Relaxed structures from a DFT study of an O vacancy near the interface of SiO2 on 4H-SiC(11-20)

They can include metastable forms and reference structures, such as a clean host or a free molecule. Learned potentials proposed many of the starting structures, and made any amorphous part.

A periodic cell (C160H8O113Si212), relaxed in HSE06:
493
Lattice="10.6618 10.0772 0 -10.6618 10.0772 0 0.455 0.5969 26.1351" pbc="T T T"
C -2.566 12.187 0.541
C 8.093 12.193 0.54
C -4.258 9.517 0.613
C 6.401 9.52 0.629
Si -7.894 10.218 0.601
Si 2.788 10.23 0.642
C -7.85 12.145 0.588
C 2.816 12.151 0.597
Si 4.559 5.185 0.737
C -6.124 7.072 0.659
C 4.54 7.074 0.675
Si -4.331 7.617 0.669
Si 6.329 7.619 0.677
C -9.63 9.498 0.688
Si -2.555 10.282 0.728
Si 8.102 10.288 0.73
Si 4.562 15.263 0.733
C -0.651 17.284 0.687
Si 1.012 2.631 0.764
C 0.925 4.528 0.787
C -4.336 4.595 0.834
Si -0.748 5.349 0.802
C -0.619 7.217 0.752
C 1.068 9.511 0.764
Si 1.013 12.706 0.776
Si -4.341 12.796 0.781
Si 6.32 12.803 0.782
C 0.919 14.6 0.784
C -4.339 14.667 0.834
Si -0.758 15.417 0.791
Si 1.134 17.738 0.844
Si 1.166 7.668 0.905
Si -1.651 2.725 2.144
Si -1.652 12.799 2.147
Si 0.109 0.159 2.196
C -3.401 7.105 2.227
C 7.258 7.102 2.228
Si -6.966 7.709 2.24
Si -1.624 7.767 2.243
C -7.014 9.612 2.181
C 3.664 9.613 2.209
C -1.657 9.654 2.239
C 9.001 9.65 2.23
Si -5.233 10.22 2.156
Si 0.116 10.244 2.235
Si 5.438 10.222 2.174
Si -6.977 12.736 2.188
Si 3.687 12.742 2.193
C 3.671 14.627 2.248
Si -1.629 17.841 2.209
C 0.11 2.046 2.255
C 3.674 4.544 2.251
C -1.643 4.616 2.28
Si -3.42 5.222 2.32
Si 1.902 5.156 2.297
Si 3.71 7.709 2.263
C -5.213 12.107 2.264
C 0.11 12.127 2.269
C 5.451 12.111 2.267
C -1.647 14.69 2.275
Si 1.896 15.238 2.286
Si -3.423 15.296 2.319
C 1.953 17.112 2.343
C 1.976 7.026 2.384
C -9.648 9.605 3.744
C -4.321 9.612 3.721
C 6.348 9.612 3.732
Si -7.875 10.239 3.739
C -7.878 12.131 3.741
C 2.785 12.133 3.746
C -2.539 12.16 3.726
C 8.125 12.161 3.723
Si 1.003 2.672 3.791
C -4.322 4.569 3.82
C 1.008 4.555 3.823
Si -0.758 5.209 3.814
Si 4.569 5.194 3.788
C -6.066 7.097 3.767
C -0.753 7.111 3.789
C 4.606 7.094 3.783
Si -4.296 7.729 3.764
Si 1.028 7.715 3.832
Si 6.372 7.728 3.771
C 1.019 9.605 3.771
Si 2.791 10.241 3.758
Si -2.548 10.268 3.763
Si 8.119 10.266 3.76
Si -4.321 12.753 3.786
Si 1.004 12.754 3.798
Si 6.343 12.756 3.788
C -4.322 14.644 3.82
C 1.008 14.636 3.818
Si -0.76 15.287 3.806
Si 4.567 15.274 3.784
C -0.757 17.188 3.766
Si 1.023 17.793 3.807
Si 0.125 0.164 5.296
C 0.121 2.054 5.323
Si -1.652 2.689 5.292
C -1.65 4.577 5.335
C 3.681 4.569 5.322
Si -3.426 5.206 5.338
Si 1.907 5.198 5.342
C -3.417 7.102 5.308
C 7.249 7.101 5.311
Si -6.972 7.721 5.302
Si -1.646 7.731 5.319
Si 3.694 7.72 5.314
C -6.984 9.61 5.284
C -1.657 9.622 5.301
C 3.683 9.61 5.298
C 9.007 9.621 5.297
Si -5.208 10.241 5.282
Si 0.125 10.242 5.312
Si 5.458 10.241 5.289
C -5.207 12.133 5.317
C 0.121 12.133 5.328
C 5.457 12.134 5.319
Si -6.985 12.756 5.292
Si -1.652 12.767 5.293
Si 3.678 12.758 5.295
C 3.68 14.648 5.319
C -1.65 14.655 5.331
Si -3.425 15.282 5.338
Si 1.906 15.278 5.336
C 1.913 17.174 5.335
Si -1.644 17.807 5.306
C 1.918 7.094 5.353
C -6.082 7.099 6.835
C 4.583 7.098 6.845
Si -4.308 7.726 6.841
Si 6.357 7.725 6.845
C -9.646 9.614 6.839
C -4.317 9.614 6.827
C 6.348 9.613 6.832
Si -7.869 10.242 6.83
Si -2.541 10.248 6.84
Si 2.794 10.242 6.84
Si 8.124 10.247 6.838
C -7.872 12.136 6.832
C -2.541 12.142 6.837
C 2.79 12.137 6.835
C 8.122 12.141 6.836
C -0.751 17.181 6.844
Si 1.013 2.683 6.86
C -4.313 4.574 6.867
C 1.018 4.572 6.873
Si -0.755 5.207 6.863
Si 4.575 5.203 6.856
C -0.751 7.104 6.853
Si 1.025 7.724 6.872
C 1.016 9.614 6.852
Si -4.318 12.761 6.854
Si 1.013 12.761 6.863
Si 6.345 12.761 6.855
C -4.313 14.65 6.868
C 1.019 14.65 6.869
Si -0.755 15.285 6.858
Si 4.574 15.281 6.852
Si 1.025 17.802 6.859
C 0.124 2.064 8.402
Si -1.651 2.688 8.382
C -1.643 4.577 8.392
C 3.688 4.572 8.392
Si -3.418 5.207 8.395
Si 1.914 5.205 8.405
C -3.413 7.103 8.376
C 1.919 7.101 8.401
C 7.25 7.102 8.38
Si -6.969 7.723 8.37
Si -1.639 7.728 8.386
Si 3.694 7.723 8.379
C -6.981 9.612 8.37
C -1.651 9.617 8.378
C 3.683 9.611 8.378
C 9.012 9.617 8.375
Si -5.205 10.244 8.372
Si 0.126 10.248 8.391
Si 5.458 10.244 8.377
C -5.206 12.139 8.392
C 0.124 12.141 8.405
C 5.456 12.139 8.393
Si -6.984 12.761 8.373
Si -1.651 12.766 8.383
Si 3.679 12.761 8.374
C 3.688 14.65 8.388
C -1.643 14.654 8.389
Si -3.417 15.284 8.395
Si 1.913 15.283 8.4
C 1.917 17.179 8.391
Si -1.638 17.805 8.38
Si 0.126 20.325 8.382
Si 1.012 2.689 9.947
C -4.302 4.576 9.932
C 1.029 4.577 9.944
Si -0.745 5.209 9.921
Si 4.585 5.203 9.927
C -6.07 7.097 9.893
C -0.738 7.104 9.918
C 4.593 7.097 9.904
Si -4.296 7.727 9.91
Si 1.034 7.729 9.934
Si 6.367 7.727 9.915
C -9.65 9.621 9.923
C -4.317 9.617 9.911
C 1.013 9.621 9.931
C 6.346 9.617 9.916
Si -7.872 10.242 9.911
Si -2.54 10.247 9.915
Si 2.791 10.241 9.918
Si 8.122 10.247 9.912
C -7.876 12.135 9.901
C -2.543 12.142 9.921
C 2.786 12.134 9.902
C 8.119 12.142 9.92
Si -4.319 12.764 9.934
Si 1.013 12.766 9.949
Si 6.343 12.764 9.935
C -4.302 14.653 9.933
C 1.029 14.654 9.94
Si -0.745 15.286 9.917
Si 4.584 15.281 9.922
C -0.739 17.181 9.912
Si 1.032 17.807 9.925
C -3.378 7.106 11.437
C 7.283 7.106 11.444
Si -6.956 7.714 11.422
Si 3.709 7.713 11.435
C -6.983 9.604 11.448
C -1.653 9.623 11.449
C 9.008 9.623 11.445
Si -5.219 10.253 11.447
Si -6.993 12.758 11.431
Si 3.669 12.757 11.432
C -1.626 14.657 11.45
C 0.112 2.082 11.508
Si -1.659 2.692 11.458
C -1.626 4.58 11.453
C 3.699 4.564 11.463
Si -3.403 5.208 11.46
Si 1.933 5.211 11.478
C 1.934 7.105 11.463
Si -1.607 7.736 11.456
C 3.681 9.603 11.455
Si 0.123 10.258 11.473
Si 5.444 10.252 11.453
C -5.217 12.145 11.475
C 5.445 12.144 11.477
C 0.112 12.158 11.51
Si -1.658 12.769 11.458
C 3.697 14.64 11.457
Si -3.403 15.286 11.463
Si 1.932 15.288 11.472
C 1.932 17.182 11.454
Si -1.608 17.814 11.451
Si 0.121 20.337 11.465
C -6.01 7.038 12.892
C 4.658 7.038 12.909
Si -4.276 7.742 12.946
C -7.926 12.115 12.91
C 2.737 12.112 12.911
C -4.281 4.573 13.013
C 1.086 4.625 13.05
Si -0.707 5.233 12.966
Si 4.603 5.161 13.007
C -0.7 7.115 13
Si 1.084 7.745 13.016
Si 6.391 7.742 12.959
C -4.355 9.632 12.978
C 1.005 9.621 13.008
C 6.308 9.633 12.986
Si -7.895 10.235 12.982
Si -2.576 10.228 12.98
Si 2.772 10.232 12.991
Si 8.087 10.229 12.977
C -2.576 12.126 12.988
C 8.086 12.126 12.988
Si -4.329 12.766 13.03
Si 6.332 12.766 13.031
C -4.278 14.65 13.017
C 1.085 14.701 13.044
Si 4.6 15.238 12.998
Si -0.707 15.31 12.96
C -0.701 17.192 12.991
Si 1.079 17.824 13.005
C 1.002 19.7 12.998
Si 1.018 2.727 13.059
Si 1.019 12.802 13.06
Si -1.683 2.734 14.434
Si -6.8 7.688 14.39
Si 3.882 7.687 14.417
Si -7.089 12.676 14.43
Si 3.573 12.677 14.43
Si -1.681 12.813 14.433
C -1.624 4.613 14.471
Si -3.373 5.307 14.488
C -3.397 7.167 14.494
C 2.092 7.213 14.543
C 7.274 7.17 14.509
Si -1.637 7.703 14.521
C -6.946 9.529 14.478
C 3.725 9.529 14.49
C -1.671 9.56 14.461
C 8.994 9.561 14.454
Si 0.039 10.219 14.507
Si 10.7 10.224 14.497
C -1.618 14.693 14.468
Si -3.367 15.386 14.492
C 2.079 17.291 14.531
Si -1.629 17.782 14.515
C 0.062 2.043 14.586
C 3.732 4.501 14.594
Si 1.999 5.332 14.6
Si -5.216 10.226 14.564
Si 5.455 10.228 14.579
C -5.302 12.122 14.554
C 0.062 12.118 14.589
C 5.361 12.125 14.561
C 3.729 14.58 14.582
Si 1.998 15.409 14.59
H -2.165 9.937 15.363
H 8.502 9.937 15.357
H -7.779 12.162 15.63
H 2.881 12.169 15.63
O -5.899 7.276 15.724
O -4.226 5.017 15.848
O 0.963 5.065 15.822
O -0.961 6.922 15.844
O 4.794 7.291 15.757
O -7.6 9.487 15.787
O -4.46 9.476 15.817
O 3.064 9.492 15.795
O 6.221 9.487 15.834
O -5.171 12.768 15.849
O 0.97 15.139 15.818
O -0.944 17.006 15.834
O 0.565 19.554 15.848
Si -0.644 5.315 15.906
O 0.565 9.465 15.857
O 5.48 12.778 15.854
O -4.216 15.09 15.854
Si -0.635 15.398 15.9
O 0.336 2.437 15.974
Si -4.366 7.833 15.964
Si 6.334 7.846 16.002
Si 1.795 8.419 15.967
O -2.205 12.428 15.955
O 8.458 12.419 15.955
O 0.334 12.518 15.976
Si -5.653 14.353 15.986
Si 4.996 14.365 15.979
Si 1.787 18.5 15.959
Si -0.974 2.807 16.933
Si -0.976 12.898 16.93
O -1.055 4.425 17.208
O -1.054 14.516 17.203
O 4.414 4.585 17.439
O -3.731 7.519 17.427
O 1.692 7.648 17.372
O 4.377 14.687 17.422
O 1.652 17.737 17.366
O 7.029 7.557 17.459
O -0.98 2.067 18.333
O -0.983 12.168 18.334
Si -3.497 8.139 18.918
Si 1.759 7.843 18.972
Si 7.252 8.125 18.988
O -2.046 8.868 18.983
Si -6.052 14.354 19.003
Si 4.571 14.352 18.98
Si 1.762 17.865 18.968
O -7.319 8.025 19.212
O 3.337 8.089 19.247
O 8.697 8.857 19.161
O 5.927 9.035 19.199
O -4.794 9.083 19.168
O -6.502 12.851 19.3
O 3.932 12.927 19.288
O 6.137 14.323 19.343
O 0.639 8.954 19.359
O -4.509 14.501 19.435
O 0.691 18.971 19.473
O 3.833 10.471 19.626
O -6.983 10.421 19.653
O 1.446 16.512 19.81
Si -1.299 2.134 19.912
O 3.714 5.279 19.863
O 1.436 6.539 19.88
Si -6.248 9.029 19.868
Si 4.469 9.041 19.884
Si -1.337 12.225 19.905
O 3.822 15.427 19.896
Si -0.823 9.233 20.004
O -3.477 7.078 20.128
O 1.791 2.115 20.227
O 7.283 7.078 20.213
O 7.813 12.518 20.186
O -2.872 12.608 20.162
Si -0.73 19.308 20.173
Si -7.3 11.848 20.251
Si 3.323 11.822 20.259
O 1.723 11.992 20.285
O -1.002 10.763 20.449
O 9.79 10.792 20.502
O -0.447 3.261 20.687
O -0.445 13.294 20.716
Si -3.745 13.843 20.704
Si 6.899 13.753 20.652
Si 2.499 5.736 20.81
Si 2.515 15.761 20.776
Si 1.023 3.046 21.299
O -2.92 4.872 21.312
Si 1.025 13.033 21.306
O -0.914 8.445 21.402
O -6.064 8.646 21.424
O 4.639 8.674 21.443
O 1.823 14.435 21.364
O -2.855 14.974 21.419
O 1.74 4.479 21.455
Si -3.48 6.355 21.574
Si -3.347 16.483 21.685
O -0.724 18.644 21.657
O -6.896 11.889 21.808
O 3.739 11.877 21.814
O 5.838 13.31 21.762
O -4.809 13.366 21.8
O 3.139 6.6 22.021
O 3.031 16.675 22.015
O -4.989 6.365 22.166
O 5.803 6.462 22.276
Si -6.244 7.36 22.385
Si 4.491 7.398 22.42
O -2.535 7.012 22.705
Si -5.626 12.315 22.688
Si 5.017 12.293 22.686
O 1.018 2.34 22.767
Si -1.663 8.363 22.821
O 1.016 12.389 22.799
O -2.345 17.109 22.803
O -4.734 11.028 23.004
O 5.907 11.009 23.025
Si -1.539 18.507 23.061
O -2.667 9.577 23.15
O 7.98 9.572 23.202
O -6.257 7.873 23.911
O 4.411 7.917 23.939
Si -3.453 10.741 23.945
O -0.531 8.279 23.98
Si 7.19 10.752 23.972
O -2.56 12.095 23.962
O 8.073 12.112 23.961
O 4.538 12.994 24.046
O -0.624 3.77 24.067
O -6.124 12.989 24.055
O -0.62 13.848 24.071
Si 0.858 3.139 24.162
Si 0.857 13.209 24.178
O 2.222 4.023 24.36
O 2.221 14.096 24.362
O -3.071 4.56 24.461
O -3.08 14.622 24.462
Si -2.017 3.308 24.775
Si -2.012 13.379 24.776
Si 3.633 3.665 25.138
Si 3.636 13.739 25.138
Si -0.444 19.021 25.277
Si -6.711 8.334 25.377
Si 3.952 8.354 25.405
Si -0.366 8.972 25.422
O -4.181 10.469 25.396
O 6.462 10.491 25.423
Si -2.9 5.787 25.531
O -3.222 7.405 25.481
O 7.441 7.401 25.487
O -6.802 9.97 25.477
O 3.861 9.988 25.509
O -1.523 10.101 25.547
O 9.12 10.128 25.535
Si -2.909 15.854 25.529
O 0.918 19.988 25.467
O 0.764 2.444 25.628
O 4.309 5.09 25.555
O 0.957 9.949 25.558
O 0.76 12.522 25.644
O 4.31 15.165 25.552
O -1.292 5.639 25.705
O 2.465 7.743 25.722
O -1.3 15.699 25.692
O 2.461 17.801 25.683
H -4.655 12.956 25.75
H 6.003 12.971 25.751
H 1.899 15.594 26.048
H 1.904 5.527 26.053
